Relaxed structures: amorphous Fe71Zr14Co9Si6

A learned potential made each cell by melting and quenching, and DFT then relaxed it at 0 K.

A cell of the glass, with its volume free (Co8Fe69Si6Zr14), relaxed in r2SCAN:
97
Lattice="10.9005 0 0 0 10.9005 0 0 0 10.9005" pbc="T T T"
Fe 9.532 1.233 0.028
Fe 0.622 7.412 0.144
Fe 6.452 9.399 0.064
Fe 6.118 4.109 0.155
Fe 5.65 6.809 0.215
Fe 8.415 7.802 0.236
Co 8.517 3.457 0.284
Fe 10.076 5.472 0.258
Si 3.054 7.007 0.293
Si 3.943 0.422 0.629
Fe 10.851 9.594 0.745
Fe 3.785 4.717 0.827
Fe 10.857 3.107 0.91
Fe 7.861 5.704 1.248
Fe 4.297 9 1.335
Fe 8.602 10.051 1.714
Zr 2.399 2.474 1.854
Fe 5.071 2.578 1.939
Fe 2.075 10.515 2.043
Fe 9.829 7.354 2.136
Fe 6.316 10.76 2.054
Fe 10.844 0.819 2.177
Fe 8.714 1.751 2.243
Si 7.292 3.553 2.339
Fe 5.74 5.264 2.269
Zr 1.206 5.481 2.314
Fe 1.788 8.163 2.322
Fe 9.512 4.449 2.512
Fe 3.938 6.872 2.476
Zr 6.632 7.895 2.501
Fe 4.211 0.201 3.023
Fe 10.799 9.546 3.191
Fe 3.696 4.575 3.293
Fe 0.072 2.843 3.471
Fe 6.39 1.536 3.784
Fe 7.917 5.752 3.908
Fe 8.611 0.021 4.108
Co 2.025 1.07 4.14
Fe 8.712 8.397 4.079
Fe 3.981 2.4 4.277
Fe 5.926 3.887 4.266
Fe 0.148 7.351 4.347
Fe 6.433 9.884 4.325
Fe 5.247 6.158 4.514
Fe 4.525 8.439 4.48
Fe 1.858 3.846 4.6
Fe 2.608 6.643 4.552
Si 10.79 0.748 4.711
Si 10.38 4.905 4.742
Zr 8.573 2.828 4.916
Zr 2.177 9.497 4.964
Fe 4.639 0.241 5.371
Fe 6.799 7.617 5.413
Fe 10.3 9.443 5.561
Fe 6.969 0.711 6.088
Fe 5.592 2.579 6.245
Zr 3.769 4.558 6.153
Co 1.028 5.804 6.168
Fe 7.896 9.475 6.231
Fe 2.925 1.495 6.336
Zr 9.266 6.999 6.536
Fe 9.36 0.643 6.575
Zr 6.905 4.957 6.595
Zr 0.593 2.665 6.723
Co 3.091 7.333 6.82
Fe 5.206 9.433 6.931
Fe 5.243 6.963 6.996
Fe 0.927 10.791 6.988
Fe 0.767 8.109 7.087
Fe 9.746 4.466 7.188
Fe 5.179 1.036 7.939
Si 2.831 9.403 7.949
Fe 9.588 9.603 7.882
Fe 1.779 4.709 8.115
Zr 8.217 2.347 8.22
Fe 3.524 2.817 8.176
Fe 7.273 10.752 8.381
Zr 7.068 8.145 8.64
Fe 5.885 3.364 8.697
Co 10.828 5.906 8.688
Fe 2.486 0.712 8.818
Fe 10.651 0.975 8.859
Fe 1.966 7.229 8.982
Zr 4.317 5.386 9.154
Fe 0.658 9.614 9.205
Co 9.915 7.804 9.334
Fe 4.358 8.034 9.3
Zr 8.045 5.361 9.397
Co 10.439 3.563 9.458
Fe 4.711 10.306 9.507
Fe 1.784 2.871 9.834
Fe 8.842 9.994 10.136
Co 4.246 2.452 10.387
Fe 1.547 5.099 10.55
Fe 2.49 9.38 10.653
Zr 6.684 1.305 10.811
Fe 1.184 0.738 10.895

A cell of the glass, with its volume free (Co10Fe72Si6Zr14), relaxed in r2SCAN:
102
Lattice="11.0613 0 0 0 11.0613 0 0 0 11.0613" pbc="T T T"
Fe 6.775 0.219 0.026
Fe 3.405 8.167 0.097
Fe 0.908 4.501 0.22
Fe 8.829 4.84 0.356
Fe 6.403 4.805 0.572
Fe 0.915 9.27 0.652
Fe 5.652 7.299 0.764
Zr 4.906 2.095 0.927
Zr 3.629 5.181 0.876
Zr 9.776 7.66 1.029
Fe 4.913 10.118 0.981
Co 7.745 2.132 1.205
Fe 7.217 9.03 1.175
Fe 2.241 2.578 1.462
Zr 9.325 10.845 1.463
Fe 1.043 0.429 1.728
Zr 10.447 2.763 1.667
Fe 7.647 6.5 1.931
Fe 2.825 9.589 1.981
Zr 1.499 7.174 2.246
Fe 10.324 5.366 2.276
Co 4.139 7.586 2.411
Fe 6.641 0.085 2.647
Fe 8.13 4.118 2.63
Fe 3.544 0.817 2.836
Fe 1.6 4.466 2.853
Fe 6.19 2.707 3.076
Fe 5.79 5.174 3.074
Fe 3.807 3.386 3.338
Fe 8.328 8.73 3.349
Fe 10.703 9.482 3.312
Si 8.486 1.792 3.419
Fe 4.696 9.841 3.537
Fe 6.103 7.676 3.629
Fe 10.723 0.972 3.79
Fe 1.657 2.145 3.845
Fe 1.683 10.452 3.773
Si 10.169 7.227 3.926
Co 3.676 5.922 4.102
Fe 8.166 5.936 4.219
Fe 2.931 8.296 4.326
Fe 8.817 10.801 4.531
Fe 1.14 6.12 4.558
Fe 5.347 1.128 4.673
Zr 10.465 4.095 4.676
Si 6.67 9.851 4.832
Zr 7.345 3.413 5.332
Fe 2.42 4.213 5.32
Fe 0.83 8.535 5.34
Co 4.826 3.818 5.434
Fe 3.159 10.7 5.445
Fe 6.034 5.869 5.526
Si 3.392 1.98 5.733
Fe 7.633 7.694 5.707
Fe 9.619 1.72 5.84
Fe 9.635 8.977 5.783
Fe 0.404 11.029 5.861
Co 7.248 0.761 6.051
Zr 4.835 8.254 6.195
Fe 1.023 2.418 6.328
Fe 10.42 6.617 6.303
Si 2.49 6.838 6.299
Fe 8.326 5.508 6.723
Fe 5.005 10.942 6.906
Co 1.094 5.015 7.041
Co 2.431 9.174 7.097
Co 4.175 5.592 7.186
Fe 7.116 9.483 7.212
Fe 5.526 2.183 7.264
Fe 10.04 3.818 7.323
Fe 9.088 10.923 7.415
Fe 6.149 4.491 7.634
Fe 3.291 3.41 7.689
Fe 8.25 2.324 7.773
Fe 0.016 9.645 7.77
Fe 9.018 7.721 7.923
Fe 6.581 7.041 7.987
Fe 0.979 7.403 8.003
Zr 2.325 0.69 8.152
Fe 10.688 1.411 8.162
Co 6.834 0.434 8.541
Fe 0.977 3.342 8.745
Fe 3.413 7.376 8.665
Fe 7.972 5.007 9.032
Fe 2.444 5.267 9.201
Zr 10.473 5.743 9.267
Zr 5.011 9.475 9.328
Fe 4.621 1.254 9.454
Si 1.967 9.239 9.481
Fe 4.743 3.993 9.562
Co 5.206 6.265 9.735
Fe 10.65 8.397 9.73
Zr 8.296 9.548 9.737
Fe 9.808 3.215 9.831
Zr 6.974 2.737 9.917
Fe 9.014 1.025 10.007
Fe 11.059 10.728 10.044
Fe 2.831 2.835 10.203
Fe 7.649 6.977 10.38
Fe 0.722 1.792 10.6
Fe 1.419 7.007 10.576
Fe 2.819 0.191 11.037

A cell of the glass, with its volume free (Co8Fe70Si6Zr14), relaxed in r2SCAN:
98
Lattice="10.9478 0 0 0 10.9478 0 0 0 10.9478" pbc="T T T"
Zr 9.421 1.823 0.248
Si 5.489 7.786 0.156
Fe 2.262 10.159 0.156
Zr 0.44 5.303 0.379
Fe 10.83 9.994 0.606
Fe 1.474 7.93 0.671
Fe 6.464 5.594 0.765
Si 1.108 1.193 0.877
Zr 3.522 6.009 0.899
Fe 2.79 3.152 1.134
Fe 8.577 9.935 1.06
Fe 5.28 1.619 1.286
Fe 7.807 7.518 1.323
Co 6.186 9.845 1.332
Fe 7.27 3.253 1.357
Co 3.227 0.727 1.753
Fe 9.101 5.201 1.943
Si 5.026 3.996 2.043
Fe 10.474 7.578 2.041
Fe 0.026 3.28 2.096
Fe 7.538 0.823 2.238
Zr 3.834 9.111 2.176
Fe 5.61 6.991 2.527
Fe 10.184 0.853 2.555
Fe 1.163 9.775 2.627
Fe 1.93 7.038 2.921
Fe 1.485 1.801 3.134
Co 8.789 2.925 3.115
Fe 6.989 5.031 3.086
Fe 9.538 9.555 3.168
Fe 2.029 4.335 3.325
Fe 5.327 0.451 3.443
Fe 3.843 2.598 3.502
Fe 10.797 5.417 3.636
Fe 8.673 7.115 3.618
Fe 6.438 2.591 3.677
Zr 6.806 9.203 3.711
Co 4.414 5.452 3.843
Fe 2.969 0.3 4.145
Fe 8.458 0.597 4.434
Fe 10.603 2.866 4.615
Fe 4.386 7.708 4.55
Fe 2.342 9.057 4.705
Fe 8.555 4.686 4.768
Zr 0.228 0.079 4.948
Fe 6.7 6.648 4.862
Zr 0.127 7.875 4.887
Fe 2.418 6.349 5.173
Co 1.99 2.333 5.365
Fe 5.928 4.295 5.355
Fe 8.801 9.185 5.45
Fe 4.541 9.973 5.377
Si 3.434 4.197 5.544
Fe 0.918 4.596 5.894
Zr 4.628 1.736 6.023
Fe 9.102 6.638 6.038
Fe 6.765 10.843 6.092
Zr 7.813 2.519 6.296
Fe 4.788 6.184 6.443
Fe 6.173 8.45 6.391
Fe 2.457 0.132 6.622
Fe 9.64 4.488 6.949
Fe 9.121 0.037 6.96
Fe 7.101 5.976 7.246
Zr 3.077 8.151 7.17
Fe 0.351 9.735 7.312
Zr 0.119 1.993 7.404
Fe 0.393 6.809 7.415
Co 2.75 5.472 7.478
Fe 2.59 3.087 7.575
Fe 4.978 3.998 7.682
Fe 4.624 10.431 7.811
Zr 8.752 8.353 7.99
Co 6.995 10.423 8.389
Fe 7.474 4.005 8.504
Fe 0.757 4.597 8.464
Fe 5.86 1.532 8.571
Fe 5.703 8.259 8.657
Fe 8.26 1.602 8.771
Si 2.362 10.121 8.768
Fe 9.587 5.956 8.896
Fe 9.739 3.431 9.14
Fe 4.623 6.163 9.117
Fe 1.943 6.611 9.43
Fe 0.572 8.626 9.399
Fe 0.504 0.439 9.521
Fe 9.297 10.407 9.577
Zr 3.233 1.526 9.727
Si 2.883 4.346 9.699
Fe 7.22 6.578 9.676
Fe 3.429 8.343 10.014
Fe 0.937 2.857 10.125
Zr 5.514 3.617 10.311
Fe 7.296 9.097 10.27
Fe 4.956 10.285 10.316
Co 6.931 0.761 10.692
Fe 8.472 4.699 10.663
Fe 9.58 7.813 10.664

A cell of the glass, with its volume free (Co10Fe72Si6Zr14), relaxed in r2SCAN:
102
Lattice="11.0697 0 0 0 11.0697 0 0 0 11.0697" pbc="T T T"
Fe 2.544 5.048 0.135
Si 2.55 10.183 0.187
Fe 3.177 2.812 0.266
Fe 9.302 7.329 0.264
Fe 7.495 2.86 0.677
Co 5.209 4.156 0.723
Co 8.891 9.771 0.709
Co 8.931 1.116 0.964
Fe 7.462 5.543 1.108
Fe 0.637 6.815 1.126
Fe 11.057 10.978 1.134
Co 3.953 0.523 1.321
Fe 6.731 10.931 1.338
Fe 1.705 1.539 1.724
Si 5.537 2.052 1.825
Fe 3.009 6.536 1.991
Zr 4.756 8.886 2
Co 8.997 3.86 2.085
Fe 1.79 8.974 2.058
Fe 7.595 7.867 2.168
Fe 10.425 8.703 2.212
Zr 0.558 4.474 2.37
Fe 5.484 6.063 2.416
Fe 9.622 6.199 2.446
Fe 10.318 1.925 2.672
Zr 3.454 3.774 2.724
Fe 6.548 3.825 2.921
Fe 7.658 1.504 3.055
Fe 9.364 10.693 3.23
Fe 0.776 0.089 3.395
Fe 5.223 0.281 3.405
Si 3.015 1.129 3.656
Fe 7.137 9.904 3.657
Fe 7.695 5.574 3.892
Zr 1.056 7.192 3.967
Fe 2.781 9.89 4.013
Fe 1.033 2.546 4.125
Fe 3.688 7.483 4.142
Fe 6.214 7.544 4.157
Co 5.239 2.424 4.33
Fe 8.881 3.168 4.354
Zr 9.026 7.889 4.486
Si 4.976 9.521 4.814
Fe 0.193 9.56 4.945
Fe 1.865 4.816 5.002
Zr 4.888 5.141 4.977
Fe 10.217 1.211 5.329
Fe 3.037 2.747 5.377
Fe 1.565 0.587 5.739
Si 8.933 10.277 5.742
Fe 4.015 0.501 5.819
Zr 6.883 0.993 5.775
Zr 9.957 5.167 5.764
Si 7.187 3.96 5.955
Fe 6.931 8.981 5.986
Fe 7.322 6.462 6.246
Fe 4.987 7.6 6.274
Fe 2.494 8.978 6.251
Fe 0.244 7.52 6.446
Fe 0.729 3.088 6.526
Fe 2.871 6.525 6.525
Fe 4.964 2.833 6.736
Fe 9.109 2.816 6.901
Co 3.02 4.17 7.205
Fe 8.846 8.136 7.184
Fe 4.801 9.786 7.249
Fe 0.985 5.437 7.529
Zr 11.061 10.051 7.614
Fe 2.687 1.643 7.716
Fe 8.847 0.655 7.835
Zr 5.515 5.379 7.881
Fe 7.085 10.236 7.991
Fe 8.295 4.844 8.116
Fe 5.136 0.879 8.215
Fe 11.019 1.688 8.235
Fe 6.843 2.65 8.213
Fe 6.415 7.977 8.325
Fe 1.516 7.719 8.408
Fe 3.907 7.819 8.442
Fe 10.497 4.083 8.607
Fe 2.674 10.134 8.578
Fe 10.11 6.806 8.69
Co 2.942 5.751 9.014
Fe 1.776 3.44 9.161
Fe 4.337 3.388 9.274
Fe 8.747 9.066 9.401
Fe 8.761 2.555 9.571
Co 7.774 6.576 9.586
Fe 1.181 0.593 9.94
Fe 9.929 0.226 9.987
Fe 3.439 1.019 9.983
Fe 6.789 4.335 10.042
Fe 7.532 0.303 10.085
Co 0.61 5.761 10.081
Zr 5.083 9.897 10.094
Fe 5.693 1.797 10.505
Zr 0.274 8.888 10.5
Fe 9.311 4.939 10.724
Zr 5.086 6.542 10.744
Fe 2.684 7.695 10.771
Zr 11.03 2.67 11.037
Fe 7.033 8.47 11.055
